Relaxed surfaces of V6SiGe (Pm-3)

Miller indices refer to the conventional cell with roughly a = 4.7 Å. A slab's termination, or an adsorbate's site, needn't be the most stable one. Unless it was free, the lattice is the bulk crystal's, which may come from another functional.

A (100) slab (3 Ge, 3 Si and 18 V atoms, net moment 3.7 μB), relaxed in r2SCAN with the first 8 atoms held:
24
Lattice="4.7055 0 0 0 4.7055 0 0 0 27.4713" pbc="T T F"
V 0 2.353 11.986
Si 0 0 13.133
V 2.353 1.147 13.133
V 2.353 3.558 13.133
V 0 2.353 14.281
V 1.147 0 15.486
V 3.558 0 15.486
Ge 2.353 2.353 15.486
V 0 2.353 7.217
Si 0 0 8.436
V 2.353 1.197 8.496
V 2.353 3.508 8.496
V 0 2.353 9.499
V 1.16 0 10.77
V 3.546 0 10.77
Ge 2.353 2.353 10.816
V 0 2.353 16.693
Si 0 0 17.781
V 2.353 1.158 17.84
V 2.353 3.548 17.84
V 0 2.353 19.133
V 1.154 0 20.037
V 3.552 0 20.037
Ge 2.353 2.353 20.227

A (100) slab (6 Ge, 6 Si and 36 V atoms, net moment 1.1 μB), relaxed in r2SCAN with the first 18 atoms held:
48
Lattice="6.6546 0 0 0 6.6546 0 0 0 28.6766" pbc="T T F"
V 1.664 1.664 11.986
V 4.991 4.991 11.986
Si 0 0 13.133
V 4.18 0.852 13.133
V 5.802 2.475 13.133
Si 3.327 3.327 13.133
V 0.852 4.18 13.133
V 2.475 5.802 13.133
V 1.664 1.664 14.281
V 4.991 4.991 14.281
Ge 3.327 0 15.486
V 5.843 0.811 15.486
V 4.139 2.516 15.486
Ge 0 3.327 15.486
V 2.516 4.139 15.486
V 0.811 5.843 15.486
V 1.664 1.664 16.691
V 4.991 4.991 16.691
V 1.664 1.664 7.234
V 4.122 0.837 8.51
V 5.86 2.49 8.51
Si 3.337 3.337 8.463
V 0.837 4.122 8.51
V 2.49 5.86 8.51
Si 6.645 6.645 8.463
V 4.991 4.991 9.425
V 1.664 1.664 9.526
V 5.836 0.819 10.786
V 4.146 2.509 10.786
Ge 6.646 3.336 10.821
V 2.509 4.146 10.786
V 0.819 5.836 10.786
Ge 3.336 6.646 10.821
Si 0.011 0.011 17.784
Si 3.317 3.317 17.784
V 4.172 0.845 17.855
V 5.81 2.483 17.855
V 0.845 4.172 17.855
V 2.483 5.81 17.855
V 1.664 1.664 19.141
V 4.991 4.991 19.059
V 5.832 0.771 20.063
V 4.15 2.556 20.063
V 2.556 4.15 20.063
V 0.771 5.832 20.063
Ge 3.288 0.04 20.278
Ge 0.04 3.288 20.278
V 4.991 4.991 21.376

A (210) slab (10 Ge, 10 Si and 60 V atoms, net moment 15.4 μB), relaxed in r2SCAN:
80
Lattice="4.7055 0 0 0 21.0438 0 0 0 25.0819" pbc="T T F"
Si 0 20.889 7.486
V 0 15.007 7.934
V 0 4.395 7.964
Ge 2.353 13.666 8.203
V 2.353 0.314 8.253
Ge 2.353 3.066 8.254
V 2.353 5.726 8.339
V 2.353 10.849 8.258
V 2.353 16.314 8.29
V 1.237 8.311 8.444
V 3.468 8.311 8.444
V 1.238 18.913 8.459
V 3.468 18.913 8.459
V 0 2.048 8.819
V 0 12.652 8.848
Si 0 6.312 9.531
Si 0 16.888 9.545
V 0 10.522 9.833
V 0 0.024 9.973
V 2.353 12.065 10.307
V 2.353 1.55 10.394
V 1.163 4.178 10.406
V 3.543 4.178 10.406
V 2.353 6.808 10.41
V 1.151 14.711 10.389
V 3.555 14.711 10.389
V 2.353 17.365 10.423
Ge 2.353 9.455 10.484
Ge 2.353 19.997 10.528
V 0 8.401 10.966
V 0 18.918 11.047
Si 0 12.585 11.424
Si 0 2.097 11.482
V 0 6.337 12.057
V 0 16.867 12.082
V 2.353 13.156 12.443
V 2.353 2.638 12.483
Ge 2.353 5.261 12.541
V 1.15 10.509 12.509
V 3.556 10.509 12.509
Ge 2.353 15.783 12.541
V 1.15 0.013 12.573
V 3.556 0.013 12.573
V 2.353 7.884 12.599
V 2.353 18.41 12.639
V 0 4.185 13.025
V 0 14.699 13
Si 0 8.425 13.599
Si 0 18.98 13.658
V 0 12.648 14.034
V 0 2.121 14.116
Ge 2.353 1.067 14.598
Ge 2.353 11.569 14.554
V 2.353 3.714 14.672
V 1.163 6.344 14.676
V 3.543 6.344 14.676
V 2.353 8.972 14.688
V 2.353 14.201 14.659
V 1.151 16.855 14.693
V 3.555 16.855 14.693
V 2.353 19.5 14.775
V 0 10.498 15.109
V 0 0 15.248
Si 0 14.678 15.537
Si 0 4.21 15.551
V 0 18.914 16.234
V 0 8.474 16.263
V 1.237 2.211 16.638
V 3.468 2.211 16.638
V 1.238 12.652 16.623
V 3.468 12.652 16.623
V 2.353 4.796 16.743
Ge 2.353 7.456 16.828
V 2.353 10.208 16.829
V 2.353 15.252 16.791
V 2.353 20.716 16.824
Ge 2.353 17.899 16.878
V 0 6.127 17.118
V 0 16.558 17.148
Si 0 10.676 17.596

A (201) slab (10 Ge, 10 Si and 60 V atoms, net moment 14.6 μB), relaxed in r2SCAN:
80
Lattice="4.7055 0 0 0 21.0438 0 0 0 25.0819" pbc="T T F"
Ge 2.353 1.169 7.385
V 2.353 7.295 7.877
V 2.353 17.853 7.918
V 0 5.85 8.238
V 0 0.747 8.292
Si 0 8.448 8.313
V 0 11.236 8.314
V 0 16.447 8.296
Si 0 19.028 8.384
V 1.096 3.151 8.46
V 3.609 3.151 8.46
V 1.092 13.705 8.494
V 3.613 13.705 8.494
V 2.353 20.017 8.824
V 2.353 9.445 8.853
Ge 2.353 5.248 9.431
Ge 2.353 15.809 9.424
V 2.353 11.61 9.871
V 2.353 1.08 9.958
V 0 10.05 10.334
V 0 4.74 10.436
V 1.154 7.377 10.442
V 3.552 7.377 10.442
V 0 15.275 10.409
V 1.147 17.915 10.438
V 3.559 17.915 10.438
V 0 20.59 10.374
Si 0 2.122 10.521
Si 0 12.627 10.525
V 2.353 13.66 10.939
V 2.353 3.162 10.991
Ge 2.353 9.492 11.462
Ge 2.353 20.007 11.491
V 2.353 5.267 12.068
V 2.353 15.807 12.051
Si 0 6.313 12.541
V 0 8.908 12.496
V 1.156 11.572 12.532
V 3.55 11.572 12.532
Si 0 16.835 12.541
V 0 19.434 12.526
V 1.156 1.054 12.55
V 3.55 1.054 12.55
V 0 3.718 12.586
V 0 14.236 12.556
V 2.353 7.359 13.014
V 2.353 17.863 13.03
Ge 2.353 3.134 13.62
Ge 2.353 13.663 13.591
V 2.353 9.464 14.091
V 2.353 20.01 14.142
Si 0 -0.001 14.557
V 1.154 5.25 14.64
V 3.552 5.25 14.64
V 0 7.887 14.646
Si 0 10.504 14.561
V 1.147 15.755 14.644
V 3.559 15.755 14.644
V 0 2.576 14.748
V 0 13.08 14.707
V 0 18.395 14.673
V 2.353 11.546 15.124
V 2.353 1.016 15.211
Ge 2.353 7.378 15.651
Ge 2.353 17.861 15.658
V 2.353 3.182 16.229
V 2.353 13.653 16.258
V 1.096 9.475 16.622
V 3.609 9.475 16.622
V 1.092 19.965 16.588
V 3.613 19.965 16.588
Si 0 14.642 16.698
V 0 1.39 16.768
Si 0 4.178 16.769
V 0 6.776 16.844
V 0 11.879 16.79
V 0 17.223 16.786
V 2.353 5.331 17.205
V 2.353 15.817 17.164
Ge 2.353 11.457 17.696

A (211) slab (6 Ge, 6 Si and 36 V atoms, net moment 10.4 μB), relaxed in r2SCAN:
48
Lattice="6.6546 0 0 0 8.1502 0 0 0 25.1492" pbc="T T F"
V 5.665 6.114 7.429
V 0.934 2.122 7.462
V 5.108 3.266 7.726
V 1.603 7.328 7.696
Ge 3.403 1.266 7.771
Si 3.24 5.344 7.886
V 5.94 0.724 8.331
V 0.732 4.751 8.32
V 2.444 3.342 9.199
V 4.177 7.418 9.201
V 1.663 0.638 9.644
V 4.997 4.679 9.623
Si 6.652 2.697 9.782
Ge 0.007 6.771 9.761
V 4.173 2.039 10.184
V 2.516 6.15 10.202
V 5.801 0.668 11.114
V 0.822 4.713 11.137
V 1.698 2.023 11.598
Ge 3.324 4.07 11.618
V 4.961 6.119 11.628
Si 3.335 8.148 11.621
V 5.83 3.418 12.107
V 0.86 7.466 12.122
V 4.152 2.015 13.042
V 2.467 6.117 13.027
Ge 0.004 1.364 13.531
Si 6.647 5.435 13.528
V 5.021 7.464 13.521
V 1.63 3.41 13.552
V 2.505 0.72 14.012
V 4.181 4.765 14.035
V 0.811 7.434 14.947
V 5.809 3.394 14.965
Si 3.33 2.737 15.368
Ge 3.32 6.812 15.388
V 4.985 0.754 15.527
V 1.665 4.795 15.506
V 5.805 6.165 15.948
V 0.883 2.091 15.95
V 2.596 0.683 16.829
V 4.042 4.709 16.818
Si 0.088 0.09 17.263
V 4.874 2.168 17.423
Ge 6.579 4.167 17.378
V 1.724 6.256 17.453
V 2.393 3.312 17.688
V 4.317 7.469 17.72

A (111) slab (8 Ge, 8 Si and 48 V atoms, net moment 0.2 μB), relaxed in r2SCAN:
64
Lattice="6.6546 0 0 0 11.5261 0 0 0 25.427" pbc="T T F"
Si 6.634 0.008 7.532
V 2.632 0.476 8.008
V 4.926 2.075 8.008
V 2.464 3.194 8.038
V 5.747 8.976 8.035
V 6.035 6.236 8.095
V 1.531 7.839 8.066
Ge 0.009 3.82 8.681
Ge 3.327 9.605 8.717
V 4.965 0.094 9.322
V 0.931 1.421 9.311
V 4.079 4.259 9.324
V 1.651 5.865 9.304
V 4.256 7.17 9.33
V 0.766 10.014 9.328
Si 3.332 1.917 10.076
Si 0.002 7.683 10.105
V 5.8 5.308 10.65
V 5.799 2.372 10.676
V 1.682 3.836 10.67
V 2.486 8.14 10.683
V 5.025 9.598 10.682
V 2.491 11.081 10.688
Ge 0.003 0.003 11.375
Ge 3.324 5.763 11.388
V 4.157 0.447 12.017
V 1.643 1.946 12.019
V 4.193 3.373 12.022
V 0.825 6.207 12.032
V 4.956 7.711 12.022
V 0.872 9.139 12.028
Si 6.649 3.839 12.708
Si 3.333 9.608 12.719
V 5.825 1.474 13.41
V 2.455 4.309 13.399
V 5.026 5.736 13.405
V 2.502 7.24 13.395
V 5.789 10.074 13.405
V 1.685 11.501 13.408
Ge 0.004 7.684 14.039
Ge 3.324 1.918 14.052
V 0.836 2.366 14.739
V 4.957 3.849 14.745
V 0.842 5.307 14.744
V 4.182 8.139 14.777
V 1.645 9.611 14.757
V 4.183 11.075 14.751
Si 3.325 5.764 15.322
Si 6.65 0.004 15.351
V 2.396 0.5 16.115
V 5.016 1.827 16.105
V 2.561 3.434 16.099
V 5.726 6.277 16.097
V 1.676 7.582 16.123
V 5.903 9.189 16.103
Ge 0 3.842 16.709
Ge 3.319 9.627 16.746
V 3.947 7.211 17.332
V 0.695 1.445 17.419
V 4.235 4.471 17.392
V 1.796 5.608 17.361
V 0.863 10.253 17.389
V 5.056 11.373 17.419
Si 3.348 1.913 17.895

A (221) slab (7 Ge, 7 Si and 42 V atoms, net moment 7.1 μB), relaxed in r2SCAN with the first 21 atoms held:
56
Lattice="6.6546 0 0 3.3273 9.9819 0 0 0 25.5203" pbc="T T F"
V 4.991 6.127 10.819
Si 6.655 2.218 11.201
V 7.466 4.707 11.221
V 9.171 9.711 11.182
V 4.991 8.291 11.584
V 4.18 1.934 12.005
Ge 3.327 4.436 11.986
V 2.475 6.939 11.966
V 1.664 0.582 12.387
V 5.843 4.166 12.751
Si 6.655 6.655 12.77
V 7.466 9.143 12.789
V 1.664 2.746 13.152
V 5.802 1.393 13.535
V 4.18 6.371 13.573
Ge 3.327 8.873 13.554
V 8.318 5.018 13.956
Si 3.327 1.109 14.338
V 5.843 8.602 14.319
V 4.139 3.598 14.358
V 8.318 7.182 14.721
Ge 6.674 1.111 7.36
V 3.951 8.602 7.396
V 8.426 7.109 7.816
V 2.592 0.911 8.013
V 4.266 6.012 8.068
Si 3.26 3.378 8.252
V 8.398 9.361 8.533
V 7.377 3.07 8.81
V 5.737 8.111 8.845
Ge 6.649 5.549 8.914
V 4.985 1.689 9.227
V 0.895 0.268 9.629
V 2.567 5.334 9.608
Si 3.348 7.779 9.725
V 5.007 3.841 10.025
Ge 3.343 0.023 10.443
V 2.396 2.482 10.417
V 7.512 7.519 10.401
Ge 6.67 3.307 15.075
V 5.796 5.798 15.132
V 0.916 0.814 15.155
V 8.312 9.486 15.509
Si 3.299 5.53 15.826
V 4.085 7.983 15.943
V 2.473 3.031 15.98
V 4.984 1.684 16.265
Ge 6.666 7.781 16.635
V 2.563 0.316 16.734
V 7.555 5.198 16.715
V 4.945 3.924 16.932
Si 3.327 9.921 17.348
V 7.267 2.434 17.487
V 9.059 7.302 17.472
V 4.899 6.197 17.716
V 2.719 4.536 18.112

A (312) slab (9 Ge, 9 Si and 54 V atoms, net moment 13.5 μB), relaxed in r2SCAN with the first 30 atoms held:
72
Lattice="8.1502 0 0 -2.7167 10.1651 0 0 0 25.5718" pbc="T T F"
V 2.021 5.986 10.731
V 3.413 8.509 10.746
V 0.696 1.833 11.053
Si 0 4.356 11.068
Ge 4.075 4.356 11.068
V -0.696 6.88 11.084
V 4.738 0.204 11.39
V 6.129 2.727 11.406
V 3.413 1.974 12.004
V -0.696 9.616 11.988
V 7.454 0.345 12.341
V 6.129 5.463 12.31
Ge 1.358 7.987 12.326
Si 5.433 7.987 12.326
V 2.021 3.834 12.648
V 3.413 6.358 12.663
V -0.696 3.081 13.246
V 0.696 5.605 13.261
Ge 1.358 1.452 13.583
Si 5.433 1.452 13.583
V 4.738 3.976 13.599
V 3.413 9.094 13.568
V -0.696 7.465 13.906
V 0.696 9.988 13.921
V 4.738 6.712 14.504
V -2.021 9.235 14.519
V 3.413 2.559 14.826
Ge -1.358 5.083 14.841
Si 2.717 5.083 14.841
V 2.021 7.606 14.857
V 6.116 1.244 7.391
Ge 1.344 3.521 7.415
Si 5.267 3.625 7.43
V 4.881 6.193 7.431
V 3.296 1.871 7.601
V -0.554 9.604 7.739
V 4.645 8.955 8.13
V 0.742 1.197 8.348
V 3.344 4.762 8.53
Ge -1.353 7.274 8.613
Si 2.708 7.253 8.6
V 2.048 9.887 8.591
V -0.728 3.087 8.85
V 0.594 5.545 8.799
V 4.668 2.31 9.491
V 6.117 4.883 9.497
V 0.7 8.386 9.785
Si 2.713 0.725 9.889
Ge 6.783 0.742 9.861
V 2.061 3.256 9.857
V 4.73 6.726 10.146
V -2.063 9.274 10.1
V 7.433 0.92 15.136
V 0.744 3.463 15.216
V 4.764 0.17 15.833
V 6.134 2.717 15.763
Si -0.007 8.689 16.004
V 2.033 1.011 16.101
Ge 4.085 8.71 16.064
V 0.691 6.159 16.19
V 4.694 4.585 16.32
V 6.205 7.064 16.475
V 3.463 6.328 16.963
V 2.135 3.923 17.099
Si 0.094 2.13 17.254
Ge 4.124 2.259 17.342
V -0.832 4.583 17.365
V -2.017 9.594 17.383
V 1.965 8.248 17.518
V 6.227 0.661 17.675
V 0.514 10.1 18.075
V -0.369 7.498 18.223
